Relaxed structures from a DFT study of O at the Σ3 (111)[1-10] symmetric tilt grain boundary in bcc W

They can include metastable forms and reference structures, such as a clean host or a free molecule. Learned potentials proposed many of the starting structures, and made any amorphous part.

A periodic cell (OW120), relaxed in r2SCAN with the first 20 atoms held:
121
Lattice="8.9633 0 0 4.4816 7.7624 0 0 0 28.1601" pbc="T T T"
W 0 0 0
W 4.482 0 0
W 2.241 3.881 0
W 6.722 3.881 0
W 4.482 2.587 1.243
W 8.963 2.587 1.243
W 6.722 6.469 1.243
W 11.204 6.469 1.243
W 2.241 1.294 1.998
W 6.722 1.294 1.998
W 4.482 5.175 1.998
W 8.963 5.175 1.998
W 2.241 1.294 26.162
W 6.722 1.294 26.162
W 4.482 5.175 26.162
W 8.963 5.175 26.162
W 4.482 2.587 26.917
W 8.963 2.587 26.917
W 6.722 6.469 26.917
W 11.204 6.469 26.917
W 0 -0.001 2.899
W 4.482 -0.001 2.899
W 2.241 3.88 2.9
W 6.723 3.88 2.898
W 4.482 2.585 3.859
W 8.964 2.585 3.859
W 6.723 6.467 3.857
W 11.204 6.467 3.858
W 2.241 1.29 4.744
W 6.723 1.291 4.746
W 4.483 5.172 4.745
W 8.963 5.172 4.745
W 2.241 3.878 5.653
W 6.723 3.878 5.654
W 4.481 7.757 5.654
W 8.965 7.757 5.654
W 4.481 2.584 6.583
W 8.965 2.584 6.583
W 6.723 6.466 6.585
W 11.205 6.465 6.583
W 2.241 1.292 7.484
W 6.723 1.289 7.488
W 4.482 5.17 7.49
W 8.964 5.17 7.489
W 2.241 3.879 8.418
W 6.723 3.875 8.415
W 4.482 7.759 8.416
W 8.964 7.759 8.416
W 4.483 2.58 9.326
W 8.963 2.58 9.326
W 6.723 6.464 9.322
W 11.205 6.465 9.326
W 2.242 1.277 10.212
W 6.723 1.288 10.215
W 4.494 5.172 10.214
W 8.952 5.172 10.214
W 2.241 3.882 11.156
W 6.723 3.874 11.169
W 4.484 7.755 11.175
W 8.963 7.755 11.175
W 4.479 2.577 12.077
W 8.969 2.577 12.077
W 6.723 6.432 12.11
W 11.205 6.457 12.067
W 6.724 1.269 12.84
W 2.243 1.369 12.806
W 4.465 5.135 12.834
W 8.982 5.136 12.834
W 6.723 3.886 14.08
W 11.205 3.888 14.08
O 6.722 7.402 14.08
W 9.001 7.725 14.08
W 13.411 7.722 14.08
W 6.721 1.269 15.319
W 4.463 5.135 15.326
W 8.98 5.135 15.326
W 2.24 1.369 15.353
W 4.476 2.577 16.083
W 8.966 2.577 16.083
W 6.721 6.432 16.05
W 11.204 6.457 16.093
W 6.722 3.874 16.991
W 11.203 3.882 17.004
W 4.482 7.755 16.985
W 8.961 7.755 16.985
W 2.24 1.277 17.948
W 6.722 1.287 17.945
W 4.493 5.172 17.945
W 8.951 5.172 17.945
W 4.482 2.58 18.834
W 8.962 2.58 18.834
W 6.722 6.464 18.838
W 11.204 6.465 18.834
W 2.24 3.879 19.742
W 6.722 3.875 19.745
W 4.481 7.759 19.744
W 8.963 7.759 19.744
W 2.24 1.292 20.675
W 6.722 1.289 20.672
W 4.481 5.17 20.67
W 8.963 5.17 20.67
W 4.479 2.584 21.576
W 8.964 2.584 21.577
W 6.722 6.466 21.574
W 11.204 6.465 21.576
W 2.24 3.878 22.506
W 6.722 3.878 22.506
W 4.48 7.757 22.506
W 8.964 7.757 22.506
W 2.241 1.29 23.415
W 6.722 1.291 23.414
W 4.482 5.172 23.415
W 8.962 5.172 23.415
W 4.481 2.585 24.301
W 8.963 2.585 24.301
W 6.722 6.467 24.303
W 11.204 6.467 24.302
W -0.001 -0.001 25.261
W 2.241 3.88 25.26
W 6.722 3.88 25.262
W 8.963 7.762 25.261

A slab (OW120), relaxed in r2SCAN with the first 20 atoms held:
121
Lattice="8.9633 0 0 4.4816 7.7624 0 0 0 39.32" pbc="T T F"
W 2.237 1.299 18.134
W 6.719 1.299 18.134
W 4.478 5.181 18.134
W 8.96 5.181 18.134
W 4.478 2.593 18.867
W 8.96 2.593 18.867
W 6.719 6.474 18.867
W 11.2 6.474 18.867
W 4.478 0.006 20.116
W 8.959 0.006 20.116
W 6.719 3.887 20.116
W 11.2 3.887 20.116
W 4.478 2.593 21.348
W 8.96 2.593 21.348
W 6.719 6.474 21.348
W 11.2 6.474 21.348
W 2.237 1.299 22.105
W 6.719 1.299 22.105
W 4.478 5.181 22.105
W 8.96 5.181 22.105
W 2.241 3.878 6.489
W 6.722 3.878 6.489
W 4.482 7.759 6.489
W 8.963 7.759 6.489
W 2.241 1.292 7.211
W 6.722 1.292 7.211
W 4.482 5.173 7.211
W 8.963 5.173 7.211
W 4.482 2.586 7.911
W 8.963 2.586 7.911
W 6.722 6.467 7.911
W 11.204 6.467 7.911
W 0 0 8.976
W 4.481 0 8.976
W 2.24 3.881 8.976
W 6.722 3.881 8.976
W 2.24 1.294 9.852
W 6.722 1.294 9.852
W 4.481 5.175 9.852
W 8.963 5.175 9.852
W 4.481 2.59 10.795
W 8.963 2.59 10.795
W 6.722 6.471 10.795
W 11.203 6.471 10.795
W 4.481 0.003 11.71
W 8.962 0.003 11.71
W 6.721 3.885 11.71
W 11.203 3.885 11.71
W 2.24 1.296 12.637
W 6.721 1.296 12.637
W 4.48 5.177 12.637
W 8.962 5.177 12.637
W 4.48 2.591 13.528
W 8.962 2.591 13.528
W 6.721 6.472 13.528
W 11.203 6.472 13.528
W 4.48 0.003 14.46
W 8.962 0.003 14.46
W 6.721 3.884 14.459
W 11.202 3.884 14.459
W 2.239 1.298 15.364
W 6.72 1.298 15.364
W 4.48 5.179 15.364
W 8.961 5.179 15.364
W 4.479 2.592 16.259
W 8.961 2.592 16.259
W 6.72 6.473 16.259
W 11.201 6.473 16.259
W 4.479 0.005 17.217
W 8.96 0.005 17.217
W 6.719 3.886 17.217
W 11.201 3.886 17.217
W 4.479 0.005 23.007
W 8.959 0.005 23.007
W 6.719 3.886 23.008
W 11.201 3.886 23.009
W 4.478 2.591 23.969
W 8.961 2.591 23.969
W 6.72 6.471 23.968
W 11.201 6.471 23.97
W 2.238 1.294 24.85
W 6.72 1.296 24.85
W 4.481 5.176 24.854
W 8.959 5.177 24.854
W 0 0.001 25.765
W 4.476 0.001 25.765
W 6.72 3.881 25.764
W 11.202 3.879 25.768
W 4.476 2.587 26.682
W 8.964 2.587 26.682
W 6.72 6.471 26.691
W 11.202 6.468 26.679
W 2.239 1.296 27.609
W 6.72 1.295 27.597
W 4.48 5.174 27.596
W 8.961 5.174 27.596
W 6.721 3.879 28.522
W 11.202 3.885 28.528
W 4.479 7.759 28.521
W 8.962 7.759 28.521
W 4.475 2.588 29.447
W 8.966 2.588 29.447
W 6.721 6.461 29.447
W 11.202 6.465 29.436
W 2.239 1.276 30.346
W 6.721 1.3 30.341
W 4.503 5.176 30.348
W 8.938 5.176 30.348
W 4.483 7.758 31.302
W 8.959 7.758 31.302
W 6.721 3.878 31.365
W 11.203 3.9 31.36
W 4.47 2.566 32.098
W 8.972 2.566 32.098
W 11.203 6.497 32.073
W 6.721 6.482 32.226
W 6.721 1.281 32.835
W 4.41 5.13 32.836
W 9.032 5.13 32.836
W 2.239 1.337 32.95
O 6.721 7.477 33.952

A slab (OW120), relaxed in r2SCAN with the first 20 atoms held:
121
Lattice="8.9633 0 0 4.4816 7.7624 0 0 0 39.32" pbc="T T F"
W 2.237 1.299 18.134
W 6.719 1.299 18.134
W 4.478 5.181 18.134
W 8.96 5.181 18.134
W 4.478 2.593 18.867
W 8.96 2.593 18.867
W 6.719 6.474 18.867
W 11.2 6.474 18.867
W 4.478 0.006 20.116
W 8.959 0.006 20.116
W 6.719 3.887 20.116
W 11.2 3.887 20.116
W 4.478 2.593 21.348
W 8.96 2.593 21.348
W 6.719 6.474 21.348
W 11.2 6.474 21.348
W 2.237 1.299 22.105
W 6.719 1.299 22.105
W 4.478 5.181 22.105
W 8.96 5.181 22.105
O 11.199 3.886 4.515
W 11.198 3.884 6.232
W 4.495 0.015 6.481
W 8.939 0.015 6.481
W 6.717 3.86 6.481
W 2.235 1.305 7.208
W 6.717 1.298 7.236
W 4.471 5.176 7.207
W 8.963 5.176 7.207
W 4.439 2.612 7.945
W 8.994 2.612 7.945
W 11.198 6.43 7.944
W 6.717 6.472 7.947
W 4.475 0.004 8.968
W 8.959 0.004 8.968
W 6.717 3.888 8.968
W 11.199 3.887 9.04
W 2.235 1.298 9.85
W 4.477 5.181 9.849
W 8.957 5.181 9.849
W 6.717 1.299 9.86
W 4.489 2.587 10.801
W 8.946 2.587 10.801
W 6.717 6.476 10.788
W 11.199 6.49 10.801
W 4.477 0.007 11.711
W 8.958 0.007 11.711
W 6.717 3.889 11.711
W 11.199 3.889 11.693
W 2.236 1.301 12.633
W 6.718 1.3 12.644
W 4.476 5.18 12.633
W 8.959 5.18 12.633
W 4.471 2.597 13.527
W 8.964 2.597 13.527
W 6.718 6.475 13.526
W 11.199 6.469 13.526
W 4.476 0.005 14.46
W 8.96 0.005 14.46
W 6.718 3.888 14.46
W 11.199 3.888 14.466
W 2.236 1.299 15.364
W 6.718 1.3 15.361
W 4.478 5.181 15.364
W 8.958 5.181 15.364
W 4.478 2.593 16.26
W 8.958 2.593 16.26
W 6.718 6.475 16.259
W 11.2 6.476 16.26
W 4.478 0.006 17.217
W 8.959 0.006 17.217
W 6.719 3.886 17.218
W 11.2 3.887 17.216
W 4.478 0.006 23.009
W 8.96 0.006 23.009
W 6.719 3.887 23.009
W 11.2 3.887 23.01
W 4.478 2.593 23.971
W 8.96 2.593 23.971
W 6.719 6.474 23.971
W 11.2 6.474 23.971
W 2.237 1.299 24.852
W 6.719 1.299 24.851
W 4.478 5.181 24.852
W 8.959 5.181 24.852
W 4.478 0.005 25.767
W 8.959 0.005 25.767
W 6.718 3.886 25.767
W 11.2 3.886 25.767
W 4.478 2.593 26.68
W 8.959 2.593 26.68
W 6.718 6.474 26.68
W 11.2 6.474 26.68
W 2.237 1.3 27.598
W 6.718 1.3 27.597
W 4.478 5.181 27.598
W 8.959 5.181 27.598
W 4.478 0.006 28.522
W 8.959 0.006 28.522
W 6.718 3.887 28.522
W 11.2 3.887 28.522
W 4.478 2.593 29.453
W 8.959 2.593 29.453
W 6.718 6.474 29.453
W 11.2 6.474 29.453
W 2.237 1.298 30.334
W 6.718 1.298 30.334
W 4.477 5.179 30.334
W 8.959 5.179 30.334
W 4.477 0.004 31.383
W 8.959 0.004 31.383
W 6.718 3.886 31.383
W 11.2 3.886 31.383
W 4.477 2.592 32.097
W 8.959 2.592 32.097
W 6.718 6.473 32.097
W 11.2 6.473 32.097
W 2.237 1.297 32.825
W 6.718 1.297 32.825
W 4.478 5.179 32.825
W 8.959 5.179 32.825

A slab (OW120), relaxed in r2SCAN with the first 20 atoms held:
121
Lattice="8.9633 0 0 4.4816 7.7624 0 0 0 39.32" pbc="T T F"
W 2.237 1.299 18.134
W 6.719 1.299 18.134
W 4.478 5.181 18.134
W 8.96 5.181 18.134
W 4.478 2.593 18.867
W 8.96 2.593 18.867
W 6.719 6.474 18.867
W 11.2 6.474 18.867
W 4.478 0.006 20.116
W 8.959 0.006 20.116
W 6.719 3.887 20.116
W 11.2 3.887 20.116
W 4.478 2.593 21.348
W 8.96 2.593 21.348
W 6.719 6.474 21.348
W 11.2 6.474 21.348
W 2.237 1.299 22.105
W 6.719 1.299 22.105
W 4.478 5.181 22.105
W 8.96 5.181 22.105
O 6.727 7.576 6.024
W 6.724 3.849 6.473
W 11.205 3.939 6.465
W 4.558 7.702 6.479
W 8.889 7.702 6.478
W 6.724 1.241 7.171
W 2.242 1.446 7.239
W 4.468 5.125 7.225
W 8.979 5.125 7.225
W 6.723 6.403 7.88
W 11.205 6.477 7.909
W 4.504 2.57 7.951
W 8.944 2.57 7.952
W 6.723 3.857 8.969
W 11.205 3.902 8.99
W 4.495 7.755 8.96
W 8.951 7.755 8.96
W 6.723 1.279 9.847
W 2.241 1.301 9.859
W 4.489 5.174 9.862
W 8.957 5.174 9.862
W 4.485 2.582 10.799
W 8.96 2.582 10.799
W 6.723 6.47 10.78
W 11.204 6.473 10.788
W 0.003 0.002 11.709
W 4.479 0.002 11.709
W 6.722 3.88 11.71
W 11.204 3.883 11.711
W 2.24 1.294 12.64
W 6.722 1.293 12.634
W 4.482 5.176 12.633
W 8.962 5.176 12.633
W 4.48 2.591 13.531
W 8.963 2.591 13.532
W 6.721 6.47 13.529
W 11.203 6.471 13.529
W 4.481 0.001 14.458
W 8.961 0.001 14.458
W 6.721 3.884 14.458
W 11.203 3.885 14.46
W 2.239 1.296 15.366
W 6.721 1.297 15.364
W 4.48 5.179 15.366
W 8.961 5.179 15.366
W 4.48 2.592 16.258
W 8.96 2.592 16.258
W 6.72 6.473 16.258
W 11.202 6.473 16.259
W 4.479 0.005 17.218
W 8.96 0.005 17.218
W 6.72 3.886 17.217
W 11.201 3.886 17.218
W 4.478 0.006 23.009
W 8.96 0.006 23.009
W 6.719 3.887 23.009
W 11.201 3.887 23.009
W 4.478 2.593 23.971
W 8.96 2.593 23.971
W 6.719 6.474 23.971
W 11.2 6.474 23.971
W 2.237 1.299 24.852
W 6.719 1.299 24.852
W 4.478 5.18 24.852
W 8.96 5.18 24.852
W 4.478 0.004 25.767
W 8.96 0.004 25.767
W 6.719 3.886 25.767
W 11.201 3.886 25.767
W 4.478 2.592 26.68
W 8.96 2.592 26.68
W 6.719 6.473 26.68
W 11.201 6.473 26.68
W 2.237 1.3 27.598
W 6.719 1.3 27.598
W 4.478 5.181 27.598
W 8.96 5.181 27.598
W 4.478 0.006 28.522
W 8.96 0.006 28.522
W 6.719 3.887 28.522
W 11.201 3.887 28.522
W 4.478 2.593 29.454
W 8.96 2.593 29.454
W 6.719 6.474 29.454
W 11.201 6.474 29.454
W 2.237 1.298 30.334
W 6.719 1.298 30.334
W 4.478 5.179 30.334
W 8.96 5.179 30.334
W 4.478 0.004 31.384
W 8.96 0.004 31.384
W 6.719 3.885 31.384
W 11.201 3.885 31.384
W 4.478 2.591 32.097
W 8.96 2.591 32.097
W 6.719 6.472 32.097
W 11.201 6.472 32.097
W 2.237 1.297 32.826
W 6.719 1.297 32.826
W 4.478 5.178 32.826
W 8.96 5.178 32.826
